Relaxed structures from a DFT study of self-trapped holes (a peroxide at charge +2) in amorphous In-Ga oxide (In:Ga = 1:5)

They can include metastable forms and reference structures, such as a clean host or a free molecule. Learned potentials proposed many of the starting structures, and made any amorphous part.

A periodic cell (Ga60In12O108, charge +2), relaxed in r2SCAN:
180
Lattice="12.9408 0 0 0 12.9408 0 0 0 12.9408" pbc="T T T"
O 9.563 12.291 0.099
Ga 6.147 5.337 0.177
In 12.16 8.151 0.156
O 5.998 8.635 0.215
Ga 5.036 10.361 0.207
Ga 9.993 1.17 0.364
O 2.853 2.123 0.418
Ga 7.829 8.339 0.449
O 8.201 1.681 0.511
O 5.658 1.885 0.506
O 8.596 9.96 0.659
O 7.475 4.223 0.828
O 6.491 11.474 0.82
O 1.07 8.45 0.962
Ga 5.561 0.086 1.123
O 11.669 0.595 1.137
O 12.934 6.094 1.128
O 0.178 3.339 1.161
Ga 9.314 4.2 1.329
O 1.389 11.981 1.293
O 10.408 2.746 1.353
O 10.581 8.15 1.448
O 11.834 10.817 1.378
Ga 1.888 6.768 1.516
Ga 1.952 3.224 1.6
O 2.725 4.948 1.633
Ga 6.952 2.505 1.823
O 5.458 6.011 1.797
O 8.003 7.087 1.786
In 2.082 10.064 1.756
O 4.251 10.715 2.089
Ga 12.014 2.188 2.153
O 10.361 5.447 2.186
In 10.02 10.062 2.179
Ga 12.71 12.388 2.196
O 4.38 12.139 2.454
O 6.732 0.728 2.601
O 3.132 8.251 2.624
Ga 4.291 4.851 2.658
O 0.516 1.163 2.843
Ga 12.168 5.825 2.844
Ga 9.69 7.155 2.852
O 8.274 3.21 3.029
O 5.25 3.266 2.996
Ga 6.593 6.96 2.967
O 9.702 11.829 3.334
O 1.281 6.532 3.388
O 2.175 3.11 3.451
Ga 8.033 12.652 3.467
O 6.14 8.61 3.622
Ga 4.4 9.138 3.6
O 9.242 8.865 3.726
O 1.28 9.791 3.737
O 11.186 2.263 3.938
O 11.392 7.168 3.885
O 12.413 11.877 4.019
O 12.727 4.525 4.086
O 6.873 11.384 4.105
Ga 5.185 12.068 4.168
Ga 9.412 2.334 4.264
Ga 1.675 4.829 4.317
O 3.535 5.169 4.341
O 8.63 6.225 4.256
Ga 1.823 8.092 4.311
Ga 1.467 1.591 4.355
O 6.052 5.931 4.447
Ga 4.666 2.507 4.614
In 7.423 4.415 4.577
O 4.219 10.608 4.71
O 8.561 0.835 4.874
In 7.661 9.606 4.854
Ga 0.999 11.243 4.87
Ga 10.798 11.523 4.949
O 4.764 0.662 4.988
O 1.998 12.86 4.997
O 3.508 8.237 5.237
Ga 12.081 3.215 5.253
Ga 11.804 8.19 5.325
O 9.069 3.603 5.536
O 6.129 3.079 5.62
O 3.161 2.327 5.729
In 4.465 6.441 5.653
O 11.655 9.988 5.749
O 0.638 2.354 5.845
O 0.577 7.628 5.836
Ga 8.931 6.848 5.919
O 9.104 10.882 5.91
O 1.578 4.93 6.248
Ga 3.249 0.44 6.299
O 7.57 8.026 6.319
O 1.79 10.495 6.323
Ga 3.756 10.015 6.435
O 10.731 12.857 6.358
Ga 8.771 12.647 6.483
O 6.912 0 6.633
O 10.439 7.739 6.612
Ga 6.736 1.85 6.829
O 11.284 3.355 6.887
O 5.795 9.957 6.961
Ga 2.026 3.196 7.054
O 4.009 11.884 7.108
Ga 0.684 6.278 7.157
O 9.104 5.618 7.323
Ga 9.481 3.753 7.378
Ga 5.77 11.775 7.522
In 10.412 9.696 7.562
O 4.452 6.476 7.663
O 8.066 2.659 7.884
Ga 6.993 8.857 7.874
O 3.141 9.059 7.934
O 2.54 1.116 8.012
Ga 1.456 9.841 7.975
O 3.608 3.563 8.105
Ga 10.929 12.821 8.221
O 12.059 6.09 8.281
O 5.696 1.845 8.354
Ga 10.263 6.575 8.438
O 8.421 9.906 8.377
O 9.046 12.811 8.407
Ga 12.05 2.955 8.549
O 0.885 3.437 8.602
O 12.861 9.073 8.566
Ga 4.57 4.944 8.722
O 1.629 6.744 8.675
Ga 3.322 7.458 8.927
O 11.146 11.138 8.872
O 11.998 1.12 9.038
Ga 4.019 1.915 9.133
O 6.375 4.689 9.115
O 10.457 3.643 9.208
O 1.405 11.244 9.228
O 6.371 11.776 9.204
O 6.612 7.773 9.332
Ga 6.888 2.892 9.415
O 10.42 8.237 9.378
Ga 8.169 11.49 9.378
Ga 2.204 12.84 9.444
In 12.89 7.338 9.822
O 3.98 0.116 9.928
O 9.085 5.906 9.911
Ga 7.241 6.101 9.943
O 3.913 5.919 10.115
In 12.637 10.494 10.243
Ga 1.469 3.374 10.393
O 3.562 8.431 10.506
O 3.18 2.77 10.622
O 8.117 2.841 10.801
Ga 9.649 9.124 10.848
Ga 5.368 12.199 10.82
O 1.352 0.676 10.945
O 5.671 2.292 10.897
Ga 9.909 3.15 10.886
O 8.602 10.633 10.946
Ga 12.338 1.056 10.963
O 12.712 2.959 11.046
In 5.54 8.335 11.106
O 0.692 8.729 11.246
O 5.526 10.431 11.329
O 1.492 4.896 11.476
Ga 9.904 6.219 11.536
O 11.751 6.574 11.52
O 12.202 12.183 11.45
O 7.072 12.827 11.478
O 10.576 1.573 11.556
O 6.56 6.38 11.656
Ga 3.222 5.51 11.772
O 11.177 9.722 11.772
O 8.949 7.76 11.931
Ga 7.131 1.68 11.951
Ga 2.403 8.582 11.981
Ga 4.321 2.65 12.203
O 10.16 4.523 12.269
O 4.577 4.468 12.549
In 12.531 4.625 12.538
Ga 7.955 11.46 12.582
O 4.347 12.565 12.616
Ga 11.148 11.429 12.719
In 2.332 0.146 12.766
O 2.874 6.969 12.808
O 3.176 9.98 12.857

A periodic cell (Ga60In12O108, charge +2), relaxed in HSE06:
180
Lattice="12.9408 0 0 0 12.9408 0 0 0 12.9408" pbc="T T T"
In 12.174 8.149 0.14
O 9.573 12.296 0.073
Ga 6.16 5.344 0.2
O 6.011 8.651 0.18
Ga 5.034 10.364 0.194
Ga 10.006 1.171 0.355
O 2.86 2.132 0.427
Ga 7.829 8.344 0.438
O 8.212 1.673 0.503
O 5.665 1.878 0.526
O 8.607 9.96 0.646
O 7.499 4.217 0.816
O 6.494 11.467 0.796
O 1.061 8.453 0.976
Ga 5.573 0.075 1.125
O 11.664 0.602 1.15
O 12.932 6.086 1.122
O 0.183 3.337 1.161
Ga 9.332 4.215 1.291
O 1.394 11.979 1.297
O 10.402 2.751 1.351
O 10.616 8.161 1.445
O 11.821 10.836 1.364
Ga 1.881 6.772 1.519
Ga 1.957 3.237 1.606
O 2.735 4.956 1.65
Ga 6.984 2.482 1.813
O 5.513 5.982 1.85
O 8.01 7.103 1.773
In 2.093 10.059 1.753
O 4.267 10.713 2.086
Ga 12.01 2.193 2.153
O 10.354 5.454 2.18
In 10.026 10.063 2.159
Ga 12.71 12.388 2.195
O 4.407 12.1 2.451
O 6.755 0.709 2.59
O 3.13 8.249 2.628
Ga 4.296 4.856 2.683
Ga 12.161 5.835 2.838
Ga 9.692 7.165 2.826
O 0.497 1.16 2.858
O 8.25 3.198 3.046
O 5.233 3.265 3.032
Ga 6.666 6.925 3.037
O 9.694 11.803 3.339
O 1.264 6.542 3.382
O 2.151 3.116 3.456
Ga 8.036 12.642 3.482
O 6.15 8.579 3.642
Ga 4.411 9.105 3.605
O 9.242 8.871 3.696
O 1.306 9.8 3.733
O 11.174 2.29 3.936
O 11.365 7.154 3.891
O 12.417 11.854 4.013
O 12.717 4.541 4.085
O 6.872 11.384 4.127
O 8.553 6.254 4.223
Ga 5.176 12.045 4.174
Ga 9.403 2.342 4.271
Ga 1.661 4.838 4.312
O 3.51 5.193 4.343
Ga 1.823 8.095 4.301
Ga 1.455 1.596 4.359
O 6.038 5.905 4.505
Ga 4.666 2.478 4.627
In 7.383 4.376 4.583
O 4.229 10.577 4.71
In 7.678 9.605 4.827
O 8.582 0.825 4.874
Ga 1.009 11.243 4.866
Ga 10.799 11.517 4.942
O 4.737 0.638 4.978
O 1.979 12.868 5.009
Ga 12.077 3.23 5.247
O 3.5 8.22 5.236
Ga 11.785 8.182 5.324
O 9.046 3.615 5.535
O 6.123 3.041 5.637
O 3.156 2.318 5.737
In 4.44 6.432 5.666
O 11.624 9.973 5.743
O 0.634 2.372 5.841
O 0.56 7.628 5.822
Ga 8.902 6.844 5.9
O 9.093 10.881 5.906
O 1.562 4.939 6.246
Ga 3.233 0.434 6.305
O 7.574 8.052 6.31
O 1.787 10.495 6.325
Ga 3.757 10.012 6.44
O 10.732 12.839 6.352
Ga 8.772 12.642 6.48
O 10.409 7.742 6.598
O 6.914 0.01 6.652
Ga 6.737 1.851 6.87
O 11.272 3.353 6.878
Ga 2.023 3.215 7.045
O 5.768 9.956 6.994
O 4.012 11.884 7.095
Ga 0.677 6.295 7.151
O 9.108 5.628 7.307
Ga 9.476 3.764 7.376
In 10.368 9.707 7.537
Ga 5.767 11.773 7.526
O 4.441 6.466 7.667
O 8.062 2.681 7.9
Ga 6.984 8.859 7.869
O 3.136 9.052 7.932
O 2.547 1.099 8.028
Ga 1.466 9.852 7.982
O 3.598 3.567 8.108
Ga 10.938 12.808 8.21
O 12.055 6.124 8.271
O 5.695 1.873 8.388
Ga 10.259 6.603 8.415
O 8.399 9.921 8.363
O 9.058 12.799 8.398
Ga 12.049 2.943 8.531
O 0.881 3.425 8.598
O 12.889 9.071 8.588
Ga 4.567 4.941 8.73
O 1.624 6.741 8.67
O 11.162 11.121 8.833
Ga 3.316 7.45 8.926
O 11.992 1.117 9.032
Ga 4.005 1.916 9.13
O 6.37 4.704 9.135
O 10.47 3.642 9.203
O 1.409 11.246 9.236
O 6.374 11.803 9.204
O 6.615 7.78 9.335
Ga 6.888 2.916 9.438
O 10.395 8.259 9.353
Ga 8.164 11.495 9.373
Ga 2.214 12.834 9.469
In 12.903 7.343 9.819
O 3.988 0.124 9.94
O 9.086 5.922 9.899
Ga 7.243 6.114 9.959
O 3.892 5.904 10.114
In 12.633 10.492 10.227
Ga 1.478 3.378 10.385
O 3.57 8.408 10.508
O 3.184 2.764 10.628
O 8.137 2.825 10.797
Ga 9.654 9.128 10.843
Ga 5.371 12.205 10.823
O 5.689 2.324 10.931
Ga 9.924 3.15 10.877
O 8.6 10.632 10.934
O 1.359 0.65 10.974
Ga 12.349 1.055 10.955
O 12.735 2.952 11.051
In 5.544 8.351 11.092
O 0.697 8.724 11.252
O 5.495 10.436 11.31
O 12.186 12.18 11.419
O 1.501 4.885 11.481
Ga 9.923 6.227 11.512
O 11.765 6.583 11.507
O 7.067 12.83 11.482
O 10.599 1.588 11.56
O 6.559 6.383 11.667
Ga 3.226 5.512 11.78
O 11.186 9.722 11.756
O 8.965 7.761 11.926
Ga 7.14 1.679 11.951
Ga 2.409 8.579 11.977
Ga 4.332 2.664 12.219
O 10.179 4.534 12.252
In 12.556 4.62 12.535
O 4.583 4.483 12.566
Ga 7.965 11.463 12.574
O 4.342 12.563 12.631
Ga 11.151 11.428 12.699
In 2.343 0.16 12.791
O 2.854 6.966 12.809
O 3.18 9.962 12.866

A periodic cell (Ga60In12O108, charge +1, net moment 1 μB), relaxed in r2SCAN:
180
Lattice="12.9408 0 0 0 12.9408 0 0 0 12.9408" pbc="T T T"
O 6.128 8.659 0.137
O 9.623 12.306 0.055
Ga 6.18 5.295 0.204
In 12.217 8.207 0.157
Ga 10.065 1.191 0.375
O 8.301 1.694 0.442
O 2.859 2.272 0.419
O 5.829 2.042 0.462
Ga 7.943 8.34 0.453
Ga 5.182 10.246 0.501
In 2.709 0.273 0.843
O 7.604 4.273 0.831
O 1.207 8.532 0.845
O 8.536 10.022 0.76
O 6.449 11.608 0.785
Ga 5.623 0.285 1.142
O 0.173 3.412 1.143
O 0.043 6.189 1.084
O 11.692 0.59 1.19
Ga 9.443 4.274 1.264
O 10.482 2.78 1.351
O 10.623 8.232 1.44
O 11.829 10.836 1.387
Ga 1.96 3.418 1.539
Ga 1.983 6.798 1.517
O 1.404 11.818 1.458
O 2.836 5.05 1.616
Ga 7.131 2.556 1.765
O 8.073 7.096 1.773
O 5.582 5.963 1.865
In 2.279 9.983 1.863
Ga 12.089 2.203 2.158
O 10.434 5.517 2.169
In 10.015 10.124 2.213
O 4.433 10.365 2.212
O 4.21 0.103 2.347
Ga 12.706 12.354 2.253
O 6.899 0.814 2.553
Ga 4.352 4.861 2.742
O 3.088 8.036 2.675
O 0.644 1.133 2.761
Ga 9.732 7.209 2.835
Ga 12.226 5.881 2.854
O 8.371 3.2 3.042
O 5.284 3.257 3
Ga 6.774 6.837 3.092
O 2.089 3.21 3.38
O 1.172 6.5 3.382
O 9.664 11.861 3.408
Ga 4.428 9.003 3.574
Ga 7.951 12.648 3.563
O 6.151 8.44 3.737
O 9.207 8.895 3.725
O 1.258 9.704 3.734
Ga 4.905 11.934 3.725
O 11.239 2.16 3.949
O 11.372 7.2 3.905
O 6.719 11.356 3.947
O 12.667 4.521 4.1
O 12.388 11.856 4.053
O 8.532 6.26 4.196
Ga 1.583 1.612 4.309
Ga 9.456 2.268 4.278
Ga 1.633 4.824 4.334
O 3.465 5.272 4.323
Ga 1.796 8.015 4.356
Ga 4.785 2.238 4.476
O 6.034 5.781 4.515
In 7.42 4.29 4.595
O 4.111 10.531 4.645
In 7.57 9.639 4.835
Ga 1.01 11.205 4.83
O 4.845 0.431 4.949
O 2.019 12.798 4.893
O 8.507 0.837 4.976
Ga 10.764 11.512 4.984
Ga 12.101 3.182 5.258
O 3.484 8.181 5.266
Ga 11.784 8.183 5.375
O 3.188 2.221 5.51
O 6.173 2.891 5.546
O 9.15 3.602 5.505
In 4.466 6.394 5.692
O 0.676 2.309 5.791
O 11.6 9.98 5.79
Ga 8.874 6.848 5.89
O 0.546 7.576 5.862
O 9.029 10.841 5.922
Ga 3.314 0.343 6.173
O 1.56 4.873 6.255
O 7.549 8.033 6.333
O 1.747 10.453 6.295
Ga 3.722 9.971 6.382
O 10.659 12.803 6.415
Ga 8.718 12.578 6.549
O 10.384 7.736 6.624
O 6.881 12.835 6.727
Ga 6.789 1.754 6.808
O 11.337 3.385 6.897
O 5.772 9.925 6.935
Ga 2.041 3.078 7.028
O 3.927 11.81 7.125
Ga 0.682 6.211 7.178
O 9.072 5.607 7.28
Ga 9.515 3.746 7.357
In 10.352 9.72 7.584
Ga 5.677 11.711 7.571
O 4.441 6.488 7.696
O 2.576 1.179 7.842
O 8.098 2.637 7.841
O 3.689 3.564 7.93
Ga 6.965 8.854 7.887
O 3.125 9.082 7.943
Ga 1.484 9.94 8
O 5.747 1.83 8.317
O 12.035 6.104 8.273
Ga 10.831 12.838 8.281
Ga 10.232 6.577 8.393
O 8.375 9.914 8.439
O 8.95 12.781 8.481
Ga 12.071 3.072 8.616
O 0.94 3.415 8.598
O 12.874 9.174 8.561
Ga 4.531 4.93 8.74
O 1.593 6.757 8.692
Ga 3.29 7.468 8.922
O 11.073 11.155 8.94
O 11.846 1.2 9.006
Ga 4.059 1.943 9.018
O 6.357 4.684 9.121
O 10.414 3.738 9.167
O 1.37 11.389 9.197
O 6.208 11.614 9.304
Ga 2.136 0.073 9.376
Ga 6.929 2.89 9.378
O 6.572 7.792 9.369
O 10.447 8.255 9.367
Ga 8.037 11.497 9.471
O 3.935 0.161 9.789
In 12.834 7.436 9.766
O 9.061 5.979 9.888
Ga 7.209 6.101 9.955
O 3.898 5.934 10.122
In 12.655 10.574 10.238
Ga 1.477 3.119 10.432
O 3.341 2.868 10.511
O 3.535 8.469 10.489
O 1.228 1.167 10.582
O 5.765 2.198 10.831
O 8.177 2.884 10.764
Ga 9.671 9.172 10.82
Ga 12.295 1.134 10.881
Ga 9.979 3.193 10.868
O 12.5 3.164 10.889
Ga 5.244 12.363 10.89
O 8.474 10.558 11.005
In 5.468 8.28 11.138
O 0.69 8.789 11.219
O 7.111 12.798 11.416
Ga 9.933 6.26 11.492
O 11.778 6.628 11.492
O 5.168 10.524 11.477
O 12.332 12.271 11.475
O 10.578 1.582 11.552
O 1.597 4.622 11.614
O 6.571 6.378 11.683
Ga 3.256 5.413 11.779
O 11.186 9.8 11.752
Ga 7.223 1.684 11.897
O 9.019 7.805 11.933
Ga 2.387 8.597 11.991
Ga 4.383 2.541 12.128
O 10.175 4.582 12.26
O 4.375 0.138 12.496
O 4.659 4.41 12.508
In 12.575 4.692 12.48
Ga 7.99 11.509 12.625
O 2.902 6.951 12.734
Ga 11.235 11.491 12.713
O 3.321 10 12.82

A periodic cell (Ga60In12O108, charge +1, net moment 1 μB), relaxed in HSE06:
180
Lattice="12.9408 0 0 0 12.9408 0 0 0 12.9408" pbc="T T T"
O 9.632 12.304 0.044
O 6.139 8.675 0.081
Ga 6.188 5.265 0.222
In 12.231 8.19 0.154
Ga 10.085 1.187 0.363
O 8.327 1.692 0.421
Ga 7.946 8.345 0.441
O 5.853 2.039 0.479
O 2.865 2.257 0.453
Ga 5.155 10.224 0.495
O 6.428 11.583 0.733
In 2.741 0.258 0.848
O 7.631 4.263 0.828
O 8.544 10.023 0.75
O 1.2 8.515 0.859
Ga 5.65 0.271 1.133
O 0.039 6.171 1.082
O 11.691 0.598 1.201
O 0.176 3.405 1.151
Ga 9.471 4.293 1.216
O 10.474 2.784 1.35
O 10.64 8.234 1.429
O 11.829 10.853 1.377
Ga 1.982 6.797 1.521
O 1.425 11.834 1.481
Ga 1.957 3.406 1.562
O 2.828 5.043 1.63
Ga 7.191 2.523 1.746
O 8.064 7.116 1.77
In 2.288 9.977 1.843
O 5.604 5.929 1.889
Ga 12.077 2.208 2.166
O 10.429 5.525 2.162
In 10.028 10.117 2.192
O 4.446 10.346 2.222
O 4.244 0.069 2.326
Ga 12.712 12.359 2.253
O 6.949 0.775 2.515
O 3.091 8.031 2.679
O 0.611 1.142 2.794
Ga 4.339 4.857 2.756
Ga 9.729 7.213 2.823
Ga 12.222 5.888 2.851
O 5.252 3.261 3.045
O 8.339 3.18 3.071
Ga 6.785 6.83 3.11
O 2.074 3.213 3.402
O 1.168 6.506 3.38
O 9.672 11.826 3.409
Ga 4.429 9.001 3.58
Ga 7.972 12.629 3.564
O 6.15 8.43 3.745
O 9.21 8.898 3.696
O 1.294 9.715 3.728
Ga 4.916 11.922 3.727
O 11.365 7.204 3.898
O 11.217 2.197 3.954
O 6.73 11.352 3.956
O 12.397 11.831 4.048
O 12.663 4.539 4.105
O 8.517 6.265 4.19
Ga 1.558 1.619 4.328
Ga 9.439 2.279 4.299
Ga 1.626 4.835 4.34
O 3.456 5.291 4.332
Ga 1.802 8.02 4.343
Ga 4.764 2.243 4.506
In 7.374 4.266 4.59
O 6.041 5.791 4.556
O 4.129 10.525 4.657
In 7.591 9.629 4.804
Ga 1.028 11.206 4.821
O 4.816 0.431 4.935
O 2.004 12.812 4.906
O 8.526 0.817 4.966
Ga 10.772 11.502 4.978
Ga 12.095 3.202 5.255
O 3.481 8.181 5.267
Ga 11.773 8.172 5.375
O 3.172 2.224 5.534
O 9.095 3.602 5.522
O 6.16 2.876 5.571
In 4.458 6.405 5.693
O 0.659 2.324 5.803
O 11.569 9.962 5.79
Ga 8.852 6.841 5.889
O 0.538 7.577 5.852
O 9.012 10.836 5.918
Ga 3.303 0.344 6.175
O 1.542 4.877 6.26
O 7.552 8.054 6.329
O 1.746 10.463 6.298
Ga 3.725 9.979 6.392
O 10.658 12.783 6.403
Ga 8.713 12.572 6.537
O 10.367 7.733 6.615
O 6.878 12.852 6.737
Ga 6.781 1.764 6.844
O 11.312 3.39 6.885
Ga 2.031 3.086 7.035
O 5.741 9.923 6.986
O 3.93 11.822 7.124
Ga 0.683 6.228 7.176
O 9.075 5.618 7.287
Ga 9.496 3.756 7.363
In 10.31 9.723 7.563
Ga 5.676 11.717 7.577
O 4.427 6.489 7.694
O 2.571 1.183 7.849
O 8.09 2.646 7.865
Ga 6.952 8.849 7.889
O 3.114 9.085 7.944
O 3.664 3.582 7.96
Ga 1.485 9.955 8.002
O 5.731 1.862 8.339
O 12.042 6.139 8.273
Ga 10.84 12.819 8.261
Ga 10.241 6.601 8.38
O 8.352 9.919 8.43
O 8.964 12.766 8.462
Ga 12.06 3.05 8.585
O 0.92 3.402 8.601
O 12.903 9.166 8.589
Ga 4.532 4.944 8.745
O 1.601 6.751 8.694
Ga 3.286 7.479 8.92
O 11.088 11.136 8.904
O 11.832 1.193 8.996
Ga 4.037 1.957 9.022
O 6.355 4.694 9.13
O 10.424 3.729 9.164
O 1.363 11.397 9.197
O 10.424 8.273 9.349
O 6.223 11.67 9.304
Ga 2.133 0.076 9.375
Ga 6.92 2.905 9.396
O 6.581 7.777 9.377
Ga 8.041 11.498 9.456
O 3.928 0.175 9.788
In 12.862 7.436 9.775
O 9.078 5.983 9.886
Ga 7.232 6.094 9.959
O 3.916 5.946 10.137
In 12.651 10.568 10.228
Ga 1.469 3.114 10.432
O 3.333 2.857 10.533
O 3.544 8.466 10.498
O 1.218 1.166 10.568
O 8.182 2.894 10.766
Ga 9.677 9.177 10.818
Ga 12.293 1.133 10.868
O 5.771 2.202 10.85
Ga 9.987 3.195 10.862
O 12.508 3.157 10.918
Ga 5.259 12.422 10.877
O 8.49 10.572 10.991
In 5.447 8.182 11.141
O 0.701 8.787 11.231
O 5.17 10.541 11.416
O 7.116 12.811 11.426
O 10.584 1.587 11.545
Ga 9.957 6.272 11.478
O 11.795 6.636 11.486
O 12.32 12.266 11.454
O 1.601 4.626 11.602
O 6.577 6.344 11.689
O 11.195 9.796 11.74
Ga 3.258 5.405 11.786
Ga 7.235 1.692 11.895
O 9.027 7.805 11.925
Ga 2.396 8.606 12.011
Ga 4.383 2.524 12.147
O 10.189 4.594 12.246
O 4.384 0.175 12.483
O 4.658 4.4 12.52
In 12.601 4.681 12.485
Ga 7.998 11.508 12.614
O 2.907 6.947 12.736
Ga 11.239 11.484 12.699
O 3.327 9.996 12.838
